Relaxed surfaces of Ni4SnSb12 (Im-3)

Miller indices refer to the conventional cell with roughly a = 9.3 Å. A slab's termination, or an adsorbate's site, needn't be the most stable one. Unless it was free, the lattice is the bulk crystal's, which may come from another functional.

A (110) slab (8 Ni, 24 Sb and 2 Sn atoms), relaxed in RPBE with the first 17 atoms held:
34
Lattice="8.135 0 0 -2.7117 7.6697 0 0 0 26.51" pbc="T T F"
Sb 5.995 1.513 5.701
Sb 1.914 0.505 5.96
Sb 5.585 5.697 5.96
Sn 3.784 3.077 6.608
Ni 4.133 0.127 7.215
Ni 6.682 3.731 7.215
Sb 0.103 1.779 7.971
Sb 3.78 6.98 7.971
Sb 0.014 5.742 8.1
Sb 3.644 1.361 9.369
Sb 5.355 3.781 9.369
Sb 1.756 4.51 10.338
Ni 1.356 1.917 10.381
Ni 4.067 5.752 10.381
Sb -1.756 6.994 10.424
Sb 5.458 0.067 11.478
Sb 7.18 2.502 11.478
Sb -0.012 5.761 12.471
Sb 2.696 1.967 12.64
Sb 4.468 4.473 12.64
Ni -1.35 3.825 13.7
Sn -2.678 7.646 13.71
Ni 1.367 7.667 13.7
Sb 0.972 3.242 14.703
Sb 2.69 5.672 14.703
Sb 5.437 1.908 14.98
Sb -1.612 5.059 16.04
Sb 0.116 7.503 16.04
Sb 7.49 0.456 16.631
Ni 1.478 1.928 16.762
Ni 4.098 5.634 16.762
Sb 3.685 3.147 17.171
Sb 0.259 3.776 18.039
Sb 1.95 6.167 18.039

A (110) slab with OH added as an adsorbate (1 H, 8 Ni, 1 O, 24 Sb and 2 Sn atoms), relaxed in RPBE with the first 17 atoms held:
36
Lattice="8.135 0 0 -2.7117 7.6697 0 0 0 26.51" pbc="T T F"
Sb 0.251 3.782 5.962
Sb 1.941 6.173 5.962
Sb 3.678 3.151 6.828
Ni 1.47 1.934 7.239
Ni 4.09 5.639 7.239
Sb 7.483 0.461 7.376
Sb -1.62 5.063 7.961
Sb 0.109 7.51 7.961
Sb 5.425 1.916 9.026
Sb 0.966 3.246 9.3
Sb 2.685 5.677 9.3
Sn 0 0 10.308
Ni 4.067 0 10.308
Ni -1.356 3.835 10.308
Sb 2.677 1.96 11.362
Sb 4.468 4.493 11.362
Sb -0.035 5.777 11.478
Sb 5.462 0.076 12.494
Sb 7.172 2.494 12.494
Ni 1.321 1.926 13.598
Ni 4.048 5.782 13.598
Sb 1.736 4.525 13.668
Sb -1.718 6.967 13.663
Sb 3.641 1.384 14.6
Sb 5.332 3.775 14.6
Sb 0.086 1.794 15.948
Sb 0.104 5.678 15.921
Sb 3.76 6.99 15.949
Ni 4.096 0.087 16.698
Ni 6.707 3.778 16.697
Sb 5.05 2.181 17.849
Sn 2.509 3.979 17.829
Sb 1.905 0.567 17.965
Sb 5.525 5.684 17.964
O 1.874 4.429 19.713
H 2.436 4.032 20.399

A (110) slab with OH added as an adsorbate (1 H, 8 Ni, 1 O, 24 Sb and 2 Sn atoms), relaxed in RPBE with the first 17 atoms held:
36
Lattice="8.135 0 0 -2.7117 7.6697 0 0 0 26.51" pbc="T T F"
Sb 5.995 1.513 5.701
Sb 1.914 0.505 5.96
Sb 5.585 5.697 5.96
Sn 3.784 3.077 6.608
Ni 4.133 0.127 7.215
Ni 6.682 3.731 7.215
Sb 0.103 1.779 7.971
Sb 3.78 6.98 7.971
Sb 0.014 5.742 8.1
Sb 3.644 1.361 9.369
Sb 5.355 3.781 9.369
Sb 1.756 4.51 10.338
Ni 1.356 1.917 10.381
Ni 4.067 5.752 10.381
Sb -1.756 6.994 10.424
Sb 5.458 0.067 11.478
Sb 7.18 2.502 11.478
Sb 0.007 5.748 12.469
Sb 2.686 1.959 12.649
Sb 4.476 4.486 12.648
Ni -1.334 3.823 13.715
Sn -2.62 7.617 13.741
Ni 1.375 7.658 13.711
Sb 0.971 3.233 14.712
Sb 2.709 5.689 14.704
Sb 5.509 1.858 14.956
Sb -1.589 5.047 16.069
Sb 0.136 7.49 16.063
Sb 7.515 0.442 16.659
Ni 1.488 1.904 16.798
Ni 4.132 5.638 16.79
Sb 3.67 3.166 17.161
Sb 0.286 3.753 18.077
Sb 1.984 6.141 18.067
O 4.64 2.61 18.857
H 4.338 1.724 19.132

A (110) slab with OH added as an adsorbate (1 H, 8 Ni, 1 O, 24 Sb and 2 Sn atoms), relaxed in RPBE with the first 17 atoms held:
36
Lattice="8.135 0 0 -2.7117 7.6697 0 0 0 26.51" pbc="T T F"
Sb 0.251 3.782 5.962
Sb 1.941 6.173 5.962
Sb 3.678 3.151 6.828
Ni 1.47 1.934 7.239
Ni 4.09 5.639 7.239
Sb 7.483 0.461 7.376
Sb -1.62 5.063 7.961
Sb 0.109 7.51 7.961
Sb 5.425 1.916 9.026
Sb 0.966 3.246 9.3
Sb 2.685 5.677 9.3
Sn 0 0 10.308
Ni 4.067 0 10.308
Ni -1.356 3.835 10.308
Sb 2.677 1.96 11.362
Sb 4.468 4.493 11.362
Sb -0.035 5.777 11.478
Sb 5.478 0.059 12.481
Sb 7.193 2.486 12.482
Ni 1.328 1.932 13.608
Ni 4.043 5.772 13.608
Sb 1.702 4.548 13.711
Sb -1.711 6.962 13.686
Sb 3.665 1.343 14.551
Sb 5.378 3.765 14.555
Sb 0.085 1.808 15.959
Sb -0.021 5.771 15.994
Sb 3.732 6.984 15.953
Ni 4.11 0.255 16.828
Ni 6.568 3.701 16.819
Sn 3.605 3.179 17.39
Sb 1.843 0.558 18.029
Sb 5.496 5.727 18.005
Sb 5.91 1.565 18.311
O 4.333 2.571 19.547
H 4.721 3.356 19.978

A (110) slab (8 Ni, 24 Sb and 2 Sn atoms), relaxed in RPBE with the first 17 atoms held:
34
Lattice="8.135 0 0 -2.7117 7.6697 0 0 0 26.51" pbc="T T F"
Sb 0.251 3.782 5.962
Sb 1.941 6.173 5.962
Sb 3.678 3.151 6.828
Ni 1.47 1.934 7.239
Ni 4.09 5.639 7.239
Sb 7.483 0.461 7.376
Sb -1.62 5.063 7.961
Sb 0.109 7.51 7.961
Sb 5.425 1.916 9.026
Sb 0.966 3.246 9.3
Sb 2.685 5.677 9.3
Sn 0 0 10.308
Ni 4.067 0 10.308
Ni -1.356 3.835 10.308
Sb 2.677 1.96 11.362
Sb 4.468 4.493 11.362
Sb -0.035 5.777 11.478
Sb 5.481 0.06 12.485
Sb 7.194 2.481 12.485
Ni 1.329 1.935 13.596
Ni 4.042 5.772 13.596
Sb 1.711 4.542 13.707
Sb -1.72 6.968 13.675
Sb 3.637 1.367 14.595
Sb 5.346 3.785 14.595
Sb 0.059 1.806 16.016
Sb -0.009 5.759 15.973
Sb 3.739 7.012 16.017
Ni 4.095 0.181 16.79
Ni 6.618 3.748 16.79
Sn 3.765 3.091 17.348
Sb 1.863 0.548 18.036
Sb 5.529 5.73 18.035
Sb 5.965 1.534 18.309

A (110) slab with O2H added as an adsorbate (1 H, 8 Ni, 2 O, 24 Sb and 2 Sn atoms), relaxed in RPBE with the first 17 atoms held:
37
Lattice="8.135 0 0 -2.7117 7.6697 0 0 0 26.51" pbc="T T F"
Sb 5.995 1.513 5.701
Sb 1.914 0.505 5.96
Sb 5.585 5.697 5.96
Sn 3.784 3.077 6.608
Ni 4.133 0.127 7.215
Ni 6.682 3.731 7.215
Sb 0.103 1.779 7.971
Sb 3.78 6.98 7.971
Sb 0.014 5.742 8.1
Sb 3.644 1.361 9.369
Sb 5.355 3.781 9.369
Sb 1.756 4.51 10.338
Ni 1.356 1.917 10.381
Ni 4.067 5.752 10.381
Sb -1.756 6.994 10.424
Sb 5.458 0.067 11.478
Sb 7.18 2.502 11.478
Sb 0.008 5.748 12.467
Sb 2.677 1.951 12.655
Sb 4.478 4.501 12.657
Ni -1.333 3.826 13.716
Sn -2.582 7.58 13.679
Ni 1.372 7.652 13.717
Sb 0.971 3.231 14.714
Sb 2.701 5.677 14.72
Sb 5.492 1.868 14.937
Sb -1.577 5.045 16.078
Sb 0.141 7.482 16.077
Sb 7.537 0.424 16.589
Ni 1.489 1.898 16.794
Ni 4.136 5.633 16.796
Sb 3.701 3.136 17.088
Sb 0.3 3.756 18.066
Sb 1.989 6.149 18.067
O 4.918 2.244 18.554
O 4.414 2.666 19.883
H 5.143 3.257 20.155

A (110) slab with O2H added as an adsorbate (1 H, 8 Ni, 2 O, 24 Sb and 2 Sn atoms), relaxed in RPBE with the first 17 atoms held:
37
Lattice="8.135 0 0 -2.7117 7.6697 0 0 0 26.51" pbc="T T F"
Sb 0.251 3.782 5.962
Sb 1.941 6.173 5.962
Sb 3.678 3.151 6.828
Ni 1.47 1.934 7.239
Ni 4.09 5.639 7.239
Sb 7.483 0.461 7.376
Sb -1.62 5.063 7.961
Sb 0.109 7.51 7.961
Sb 5.425 1.916 9.026
Sb 0.966 3.246 9.3
Sb 2.685 5.677 9.3
Sn 0 0 10.308
Ni 4.067 0 10.308
Ni -1.356 3.835 10.308
Sb 2.677 1.96 11.362
Sb 4.468 4.493 11.362
Sb -0.035 5.777 11.478
Sb 5.509 0.025 12.476
Sb 7.232 2.465 12.473
Ni 1.389 1.941 13.627
Sb 1.708 4.542 13.618
Ni 4.054 5.707 13.63
Sb -1.794 7.019 13.644
Sb 3.723 1.327 14.581
Sb 5.405 3.707 14.576
Sb -0.075 5.797 15.789
Sb 0.601 2.221 16.139
Sb 3.55 6.373 16.146
Ni 4.105 0.01 16.684
Ni 6.763 3.791 16.682
Sn 2.75 3.821 17.444
Sb 5.137 2.11 17.729
Sb 1.956 0.428 18.017
Sb 5.686 5.679 18.037
O 2.095 4.179 19.403
O 1.203 5.359 19.482
H 1.747 5.936 20.052

A (100) slab (12 Ni, 36 Sb and 3 Sn atoms), relaxed in r2SCAN with the first 17 atoms held:
51
Lattice="9.2496 0 0 0 9.2496 0 0 0 26.693" pbc="T T F"
Sb 0 1.461 11.832
Sb 1.529 4.625 11.765
Sb 7.721 4.625 11.765
Sb 0 7.788 11.832
Ni 2.312 2.312 12.616
Ni 6.937 2.312 12.616
Ni 2.312 6.937 12.616
Ni 6.937 6.937 12.616
Sb 4.625 3.163 13.4
Sb 4.625 6.086 13.4
Sb 3.096 0 13.467
Sb 6.153 0 13.467
Sn 0 0 14.928
Sb 1.461 3.096 14.928
Sb 7.788 3.096 14.928
Sb 1.461 6.153 14.928
Sb 7.788 6.153 14.928
Sb 4.625 3.12 7.104
Sb 4.625 6.13 7.104
Sb 3.17 0 7.271
Sb 6.079 0 7.271
Ni 2.418 2.292 8.214
Ni 6.831 2.292 8.214
Ni 2.418 6.958 8.214
Ni 6.831 6.958 8.214
Sb 1.517 4.625 8.722
Sb 7.732 4.625 8.722
Sb 0 1.482 8.762
Sb 0 7.768 8.762
Sn 4.625 4.625 9.63
Sb 3.174 1.459 10.404
Sb 6.076 1.459 10.404
Sb 3.174 7.791 10.404
Sb 6.076 7.791 10.404
Sb 4.625 3.184 16.377
Sb 4.625 6.066 16.377
Sb 3.157 0 16.488
Sb 6.092 0 16.488
Ni 2.385 2.336 17.163
Ni 6.865 2.336 17.163
Ni 2.385 6.914 17.163
Ni 6.865 6.914 17.163
Sb 0 1.468 17.666
Sb 0 7.781 17.666
Sb 2.219 4.625 18.485
Sb 7.031 4.625 18.485
Sb 3.184 1.566 19.477
Sb 6.066 1.566 19.477
Sb 3.184 7.684 19.477
Sb 6.066 7.684 19.477
Sn 4.625 4.625 20.333

A (110) slab (8 Ni, 24 Sb and 2 Sn atoms), relaxed in r2SCAN with the first 12 atoms held:
34
Lattice="8.0104 0 0 -2.6701 7.5523 0 0 0 26.3276" pbc="T T F"
Sb 1.726 4.444 11.519
Ni 1.335 1.888 11.566
Ni 4.005 5.664 11.566
Sb -1.726 6.885 11.614
Sb 5.379 0.071 12.647
Sb 7.067 2.457 12.647
Sb -0.039 5.692 13.68
Sb 2.631 1.931 13.803
Sb 4.396 4.428 13.803
Sn 0 0 14.836
Ni 4.005 0 14.836
Ni -1.335 3.776 14.836
Sb 5.886 1.502 6.942
Sb 1.882 0.507 7.222
Sb 5.49 5.609 7.222
Sn 3.73 3.026 7.855
Ni 4.058 0.126 8.475
Ni 6.574 3.685 8.475
Sb 0.085 1.761 9.191
Sb 3.709 6.886 9.191
Sb 0.026 5.646 9.308
Sb 3.591 1.348 10.578
Sb 5.267 3.717 10.578
Sb 0.954 3.194 15.824
Sb 2.647 5.588 15.824
Sb 5.335 1.892 16.112
Sb -1.602 4.989 17.157
Sb 0.103 7.399 17.157
Sb 7.37 0.453 17.711
Ni 1.448 1.915 17.853
Ni 4.017 5.549 17.853
Sb 3.639 3.091 18.273
Sb 0.238 3.726 19.116
Sb 1.907 6.086 19.116

A (310) slab (16 Ni, 48 Sb and 4 Sn atoms), relaxed in r2SCAN with the first 32 atoms held:
68
Lattice="9.2496 0 0 -4.6248 14.625 0 0 0 25.98" pbc="T T F"
Sb 4.625 14.175 10.968
Sb 3.096 4.464 11.065
Sb 6.153 4.464 11.065
Sb 0 9.249 11.12
Sb 3.163 0.979 11.515
Sb 6.086 0.979 11.515
Sn 0 5.85 11.527
Sb -3.163 10.721 11.54
Sb 3.163 10.721 11.54
Ni -2.312 13.162 11.527
Ni 2.312 13.162 11.527
Sb 0 2.451 11.935
Sb 3.096 7.236 11.99
Sb 6.153 7.236 11.99
Sb 0 12.15 12.087
Ni 2.312 2.925 12.99
Ni 6.937 2.925 12.99
Sb 0 8.325 13.893
Sb 4.625 3.399 14.045
Sb -3.096 13.239 13.99
Sb 3.096 13.239 13.99
Sb 3.163 9.754 14.44
Sb 6.086 9.754 14.44
Sn 4.625 0 14.452
Sb -1.461 4.871 14.465
Sb 1.461 4.871 14.465
Ni -2.312 7.312 14.452
Ni 2.312 7.312 14.452
Sb 1.529 1.386 14.915
Sb 7.721 1.386 14.915
Sb 0 11.226 14.86
Sb 4.625 6.3 15.012
Sb 0.699 1.174 7.303
Sb 4.637 5.46 8.057
Sb -1.441 10.109 8.131
Sb 1.527 10.175 8.166
Sn 4.817 13.073 8.161
Sb 3.243 2.141 8.519
Sb 6.239 1.94 8.635
Sb -1.459 6.732 8.73
Ni 6.859 4.389 8.755
Ni 2.374 4.469 8.755
Sb 1.402 6.741 8.838
Sb -0.004 3.426 8.972
Sb 4.639 8.23 8.97
Sb 1.76 12.972 9.042
Sb -1.29 12.799 9.137
Ni 1.912 0.174 9.381
Ni -2.297 8.734 10.126
Ni 2.316 8.745 10.142
Ni 2.316 11.73 15.838
Ni -2.297 11.741 15.854
Ni 6.537 5.676 16.599
Sb -1.29 7.676 16.843
Sb 1.76 7.503 16.938
Sb 4.621 2.424 17.008
Sb 4.639 12.245 17.01
Sb 1.402 13.734 17.142
Ni 6.999 1.381 17.225
Ni 2.234 1.46 17.225
Sb 1.614 3.91 17.345
Sb -1.459 13.743 17.25
Sb 7.868 3.709 17.461
Sn 4.817 7.402 17.819
Sb 1.527 10.3 17.814
Sb -1.441 10.366 17.849
Sb 0.012 0.39 17.923
Sb 5.324 4.676 18.677

A (211) slab (12 Ni, 36 Sb and 3 Sn atoms), relaxed in r2SCAN with the first 17 atoms held:
51
Lattice="8.0104 0 0 0 13.081 0 0 0 25.0277" pbc="T T F"
Sb 7.972 10.892 10.916
Ni 1.335 0 10.987
Sn 5.34 0 10.987
Ni 1.335 6.54 10.987
Sb 2.709 2.189 11.058
Sb 7.067 7.574 11.638
Sb 4.396 9.858 11.654
Sb 0.944 4.351 12.306
Sb 5.379 5.507 12.832
Sb 2.709 11.925 12.848
Sb 7.972 1.033 12.918
Ni 6.675 3.27 12.875
Sb 2.631 7.696 12.902
Ni 6.675 9.811 12.875
Sb 4.396 2.189 13.444
Sb 0.944 9.763 14.096
Sb 6.284 12.048 14.112
Sb 5.904 3.823 7.124
Sb 4.139 1.343 7.348
Sn 3.739 5.636 7.292
Sb 7.85 8.358 7.304
Sb 1.803 3.166 7.706
Ni 6.491 6.306 7.65
Sb 6.256 10.598 8.466
Ni 5.762 13.024 8.552
Sb 7.97 1.05 9.075
Ni 3.999 3.334 9.107
Sb 0.171 5.268 9.091
Sb 3.127 12.152 9.051
Sb 5.23 7.632 9.238
Ni 3.974 9.762 9.247
Sb 1.653 8.714 9.572
Sb 6.386 3.208 10.242
Sb 3.58 5.476 10.449
Sb 2.758 4.344 14.638
Ni 4.012 6.563 14.739
Ni 3.955 13.072 14.735
Sb 5.248 8.875 14.932
Sb 1.678 0.969 15.416
Sb 6.952 3.288 15.467
Sn 0.119 7.095 15.61
Sb 3.476 10.877 16.191
Ni 1.342 3.282 16.328
Ni 1.262 9.613 16.463
Sb 5.229 1.181 16.609
Sb 7.87 11.805 16.648
Sb 5.262 5.382 16.671
Sb 2.78 7.489 16.927
Sb 6.846 9.089 17.392
Sb 3.434 3.295 17.738
Sb 0.979 5.301 17.804
